Relaxed structures: Fm-3m Co2FeAl(111) on Fm-3m Au(100)

3 cells of Co2FeAl(111) on 5 of Au(100), with [10-1] along [001]; the film is strained by +3.0% and −0.9% in the plane and −1.2% along its normal. The learned potential PET-MAD placed the film on the substrate, for up to three pairs of terminations. DFT then relaxed up to 6 Å on each side of the interface, with the rest of the substrate held and the rest of the film rigid, and the same atoms of each slab alone.

The interface (12 Al, 30 Au, 24 Co and 12 Fe atoms), relaxed in r2SCAN+rVV10:
78
Lattice="2.9074 2.9074 0 -8.722 5.8147 0 0 0 38.4" pbc="T T F"
Au -1.451 1.448 7.076
Au -4.358 4.355 7.076
Au -1.451 4.355 7.076
Au -7.266 7.262 7.076
Au -4.358 7.262 7.076
Au -2.906 2.9 9.113
Au 0.001 2.9 9.113
Au -5.814 5.807 9.113
Au -2.906 5.807 9.113
Au -5.814 8.715 9.113
Au -1.447 1.457 11.181
Au -4.354 4.364 11.181
Au -1.447 4.364 11.181
Au -7.262 7.271 11.181
Au -4.354 7.271 11.181
Au -2.894 5.812 13.145
Au -2.801 2.813 13.245
Au 0.059 2.853 13.233
Au -5.917 5.922 13.227
Au -0.084 0.088 13.336
Au -4.335 4.346 14.963
Au -1.226 4.15 15.217
Au -4.473 7.386 15.195
Au 1.26 1.643 15.487
Au -1.688 1.7 16.358
Au -2.823 5.739 16.707
Au -5.563 5.567 17.387
Au -5.535 8.446 17.536
Au 0.315 2.601 18.049
Au -3.49 3.494 18.118
Co -1.89 1.9 19.197
Co -3.002 5.916 19.223
Co -6.778 6.782 19.262
Fe -1.3 4.215 19.946
Fe -0.303 0.307 20.044
Fe -5.187 5.192 20.042
Co 0.326 2.586 20.734
Co -3.543 3.548 20.727
Co -4.52 7.43 20.755
Al -1.92 1.922 21.597
Al -2.889 5.8 21.614
Al -6.771 6.774 21.628
Co -0.297 0.299 22.424
Co -1.262 4.171 22.384
Co -5.137 5.139 22.421
Fe 0.355 2.553 23.219
Fe -3.514 3.516 23.216
Fe -4.487 7.395 23.226
Co -1.897 1.895 24.025
Co -2.862 5.769 24.028
Co -6.743 6.742 24.035
Al -0.266 0.263 24.862
Al -1.235 4.139 24.862
Al -5.112 5.108 24.862
Co 0.38 2.524 25.667
Co -3.497 3.493 25.667
Co -4.466 7.369 25.667
Fe -1.882 1.878 26.472
Fe -2.851 5.754 26.472
Fe -6.727 6.723 26.472
Co -0.266 0.263 27.277
Co -1.235 4.139 27.277
Co -5.112 5.108 27.277
Al 0.38 2.524 28.082
Al -3.497 3.493 28.082
Al -4.466 7.369 28.082
Co -1.882 1.878 28.886
Co -2.851 5.754 28.886
Co -6.727 6.723 28.886
Fe -0.266 0.263 29.691
Fe -1.235 4.139 29.691
Fe -5.112 5.108 29.691
Co 0.38 2.524 30.496
Co -3.497 3.493 30.496
Co -4.466 7.369 30.496
Al -1.882 1.878 31.301
Al -2.851 5.754 31.301
Al -6.727 6.723 31.301

The strained slab of Fm-3m Co2FeAl(111) alone (12 Al, 24 Co and 12 Fe atoms), relaxed in r2SCAN+rVV10:
48
Lattice="2.9074 2.9074 0 -8.722 5.8147 0 0 0 25.6" pbc="T T F"
Co -1.969 1.97 6.774
Co -2.938 5.847 6.774
Co -6.814 6.816 6.774
Fe -0.344 0.346 7.598
Fe -1.314 4.223 7.598
Fe -5.19 5.192 7.598
Co 0.31 2.599 8.221
Co -3.567 3.568 8.221
Co -4.536 7.445 8.221
Al -1.945 1.946 9.144
Al -2.914 5.823 9.144
Al -6.791 6.792 9.144
Co -0.318 0.32 9.951
Co -1.287 4.196 9.951
Co -5.164 5.165 9.951
Fe 0.334 2.575 10.756
Fe -3.543 3.544 10.756
Fe -4.512 7.421 10.756
Co -1.922 1.923 11.563
Co -2.891 5.799 11.563
Co -6.768 6.769 11.563
Al -0.294 0.295 12.398
Al -1.263 4.171 12.398
Al -5.14 5.141 12.398
Co 0.352 2.556 13.202
Co -3.525 3.526 13.202
Co -4.494 7.402 13.202
Fe -1.909 1.91 14.007
Fe -2.878 5.787 14.007
Fe -6.755 6.756 14.007
Co -0.294 0.295 14.812
Co -1.263 4.171 14.812
Co -5.14 5.141 14.812
Al 0.352 2.556 15.617
Al -3.525 3.526 15.617
Al -4.494 7.402 15.617
Co -1.909 1.91 16.422
Co -2.878 5.787 16.422
Co -6.755 6.756 16.422
Fe -0.294 0.295 17.227
Fe -1.263 4.171 17.227
Fe -5.14 5.141 17.227
Co 0.352 2.556 18.032
Co -3.525 3.526 18.032
Co -4.494 7.402 18.032
Al -1.909 1.91 18.837
Al -2.878 5.787 18.837
Al -6.755 6.756 18.837

The interface (12 Al, 30 Au, 24 Co and 12 Fe atoms), relaxed in r2SCAN+rVV10:
78
Lattice="2.9074 2.9074 0 -8.722 5.8147 0 0 0 38.4" pbc="T T F"
Au -1.451 1.448 7.089
Au -4.358 4.355 7.089
Au -1.451 4.355 7.089
Au -7.266 7.262 7.089
Au -4.358 7.262 7.089
Au -2.906 2.9 9.126
Au 0.001 2.9 9.126
Au -5.814 5.807 9.126
Au -2.906 5.807 9.126
Au -5.814 8.715 9.126
Au -1.447 1.457 11.194
Au -4.354 4.364 11.194
Au -1.447 4.364 11.194
Au -7.262 7.271 11.194
Au -4.354 7.271 11.194
Au -5.867 5.773 13.19
Au -2.875 5.774 13.248
Au -0.021 0.051 13.264
Au -2.867 2.947 13.267
Au 0.042 2.955 13.275
Au -4.477 7.136 15.088
Au -1.306 1.542 15.336
Au -1.377 4.479 15.271
Au 1.488 1.493 15.424
Au -4.471 4.39 15.453
Au 0.121 3.207 17.343
Au -6.594 5.333 17.336
Au -2.659 3.096 17.389
Au -2.754 5.76 17.578
Au -6.341 7.825 18.234
Fe -0.037 1.355 19.21
Fe -4.791 5.902 19.191
Fe -0.982 4.82 19.255
Co -3.232 4.266 19.877
Co -7.11 5.34 19.88
Co 0.731 3.416 20.007
Al -5.481 3.662 20.679
Al -1.582 2.737 20.785
Al -6.415 7.564 20.827
Co -4.801 5.918 21.537
Co 0.05 1.112 21.571
Co -0.933 4.978 21.58
Fe 0.702 3.361 22.435
Fe -3.189 4.312 22.4
Fe -7.057 5.28 22.391
Co -1.559 2.704 23.204
Co -5.443 3.663 23.164
Co -6.404 7.538 23.213
Al 0.066 1.071 24.029
Al -0.909 4.955 24.033
Al -4.78 5.912 24.02
Co 0.723 3.32 24.843
Co -3.153 4.29 24.843
Co -7.03 5.259 24.843
Fe -1.538 2.674 25.648
Fe -5.415 3.643 25.648
Fe -6.384 7.52 25.648
Co 0.077 1.059 26.453
Co -0.892 4.936 26.453
Co -4.769 5.905 26.453
Al 0.723 3.32 27.258
Al -3.153 4.29 27.258
Al -7.03 5.259 27.258
Co -1.538 2.674 28.063
Co -5.415 3.643 28.063
Co -6.384 7.52 28.063
Fe 0.077 1.059 28.868
Fe -0.892 4.936 28.868
Fe -4.769 5.905 28.868
Co 0.723 3.32 29.672
Co -3.153 4.29 29.672
Co -7.03 5.259 29.672
Al -1.538 2.674 30.477
Al -5.415 3.643 30.477
Al -6.384 7.52 30.477
Co 0.077 1.059 31.282
Co -0.892 4.936 31.282
Co -4.769 5.905 31.282

The strained slab of Fm-3m Co2FeAl(111) alone (12 Al, 24 Co and 12 Fe atoms), relaxed in r2SCAN+rVV10:
48
Lattice="2.9074 2.9074 0 -8.722 5.8147 0 0 0 25.6" pbc="T T F"
Fe 0.327 1.521 6.824
Fe -3.549 2.49 6.824
Fe -4.518 6.367 6.824
Co 0.986 3.768 7.518
Co -2.89 4.738 7.518
Co -6.766 5.707 7.518
Al -1.267 3.115 8.28
Al -5.143 4.084 8.28
Al -6.112 7.96 8.28
Co 0.357 1.491 9.118
Co -3.519 2.46 9.118
Co -4.489 6.337 9.118
Fe 1.013 3.743 9.973
Fe -2.864 4.712 9.973
Fe -6.74 5.681 9.973
Co -1.243 3.09 10.745
Co -5.12 4.059 10.745
Co -6.089 7.936 10.745
Al 0.381 1.466 11.577
Al -3.495 2.436 11.577
Al -4.465 6.312 11.577
Co 1.036 3.717 12.398
Co -2.84 4.686 12.398
Co -6.717 5.655 12.398
Fe -1.225 3.071 13.202
Fe -5.101 4.04 13.202
Fe -6.071 7.917 13.202
Co 0.39 1.456 14.007
Co -3.486 2.425 14.007
Co -4.455 6.302 14.007
Al 1.036 3.717 14.812
Al -2.84 4.686 14.812
Al -6.717 5.655 14.812
Co -1.225 3.071 15.617
Co -5.101 4.04 15.617
Co -6.071 7.917 15.617
Fe 0.39 1.456 16.422
Fe -3.486 2.425 16.422
Fe -4.455 6.302 16.422
Co 1.036 3.717 17.227
Co -2.84 4.686 17.227
Co -6.717 5.655 17.227
Al -1.225 3.071 18.032
Al -5.101 4.04 18.032
Al -6.071 7.917 18.032
Co 0.39 1.456 18.837
Co -3.486 2.425 18.837
Co -4.455 6.302 18.837

The interface (12 Al, 30 Au, 24 Co and 12 Fe atoms), relaxed in r2SCAN+rVV10:
78
Lattice="2.9074 2.9074 0 -8.722 5.8147 0 0 0 38.4" pbc="T T F"
Au -1.451 1.448 7.068
Au -4.358 4.355 7.068
Au -1.451 4.355 7.068
Au -7.266 7.262 7.068
Au -4.358 7.262 7.068
Au -2.906 2.9 9.105
Au 0.001 2.9 9.105
Au -5.814 5.807 9.105
Au -2.906 5.807 9.105
Au -5.814 8.715 9.105
Au -1.447 1.457 11.172
Au -4.354 4.364 11.172
Au -1.447 4.364 11.172
Au -7.262 7.271 11.172
Au -4.354 7.271 11.172
Au 0.028 2.893 13.144
Au -2.973 2.984 13.205
Au -5.702 8.62 13.247
Au -5.744 5.753 13.263
Au -2.967 5.889 13.28
Au -1.412 1.426 14.972
Au -1.554 4.475 15.191
Au -7.033 7.053 15.267
Au -4.449 4.459 15.444
Au -4.385 7.306 15.947
Au 0.09 2.832 16.717
Au -2.688 2.695 17.416
Au -2.677 5.601 17.54
Au -5.65 5.665 17.97
Au -0.686 0.703 18.238
Al -4.881 7.806 19.143
Al -0.244 3.172 19.176
Al -3.951 3.978 19.191
Co -7.217 7.237 19.875
Co -3.299 6.238 20.006
Co -2.33 2.353 20.055
Fe -5.567 5.598 20.746
Fe -0.708 0.731 20.848
Fe -1.694 4.627 20.761
Co -0.066 2.996 21.585
Co -3.945 3.973 21.582
Co -4.905 7.837 21.565
Al -2.319 2.345 22.433
Al -3.284 6.218 22.413
Al -7.157 7.183 22.374
Co -0.685 0.709 23.213
Co -1.661 4.594 23.211
Co -5.54 5.566 23.195
Fe -0.038 2.969 24.028
Fe -3.919 3.943 24.021
Fe -4.881 7.813 24.024
Co -2.29 2.313 24.847
Co -3.259 6.189 24.847
Co -7.136 7.158 24.847
Al -0.675 0.698 25.652
Al -1.644 4.574 25.652
Al -5.521 5.543 25.652
Co -0.029 2.959 26.457
Co -3.905 3.928 26.457
Co -4.875 7.804 26.457
Fe -2.29 2.313 27.262
Fe -3.259 6.189 27.262
Fe -7.136 7.158 27.262
Co -0.675 0.698 28.067
Co -1.644 4.574 28.067
Co -5.521 5.543 28.067
Al -0.029 2.959 28.871
Al -3.905 3.928 28.871
Al -4.875 7.804 28.871
Co -2.29 2.313 29.676
Co -3.259 6.189 29.676
Co -7.136 7.158 29.676
Fe -0.675 0.698 30.481
Fe -1.644 4.574 30.481
Fe -5.521 5.543 30.481
Co -0.029 2.959 31.286
Co -3.905 3.928 31.286
Co -4.875 7.804 31.286

The strained slab of Fm-3m Co2FeAl(111) alone (12 Al, 24 Co and 12 Fe atoms), relaxed in r2SCAN+rVV10:
48
Lattice="2.9074 2.9074 0 -8.722 5.8147 0 0 0 25.6" pbc="T T F"
Al -0.071 3.014 6.799
Al -3.948 3.983 6.799
Al -4.917 7.86 6.799
Co -2.319 2.358 7.588
Co -3.288 6.234 7.588
Co -7.165 7.204 7.588
Fe -0.696 0.735 8.233
Fe -1.665 4.611 8.233
Fe -5.542 5.58 8.233
Co -0.044 2.988 9.176
Co -3.92 3.958 9.176
Co -4.889 7.834 9.176
Al -2.295 2.332 9.967
Al -3.264 6.208 9.967
Al -7.141 7.177 9.967
Co -0.673 0.709 10.757
Co -1.642 4.586 10.757
Co -5.518 5.555 10.757
Fe -0.021 2.966 11.57
Fe -3.898 3.935 11.57
Fe -4.867 7.811 11.57
Co -2.275 2.312 12.398
Co -3.244 6.188 12.398
Co -7.121 7.157 12.398
Al -0.66 0.696 13.202
Al -1.629 4.573 13.202
Al -5.505 5.542 13.202
Co -0.014 2.958 14.007
Co -3.89 3.927 14.007
Co -4.859 7.803 14.007
Fe -2.275 2.312 14.812
Fe -3.244 6.188 14.812
Fe -7.121 7.157 14.812
Co -0.66 0.696 15.617
Co -1.629 4.573 15.617
Co -5.505 5.542 15.617
Al -0.014 2.958 16.422
Al -3.89 3.927 16.422
Al -4.859 7.803 16.422
Co -2.275 2.312 17.227
Co -3.244 6.188 17.227
Co -7.121 7.157 17.227
Fe -0.66 0.696 18.032
Fe -1.629 4.573 18.032
Fe -5.505 5.542 18.032
Co -0.014 2.958 18.837
Co -3.89 3.927 18.837
Co -4.859 7.803 18.837
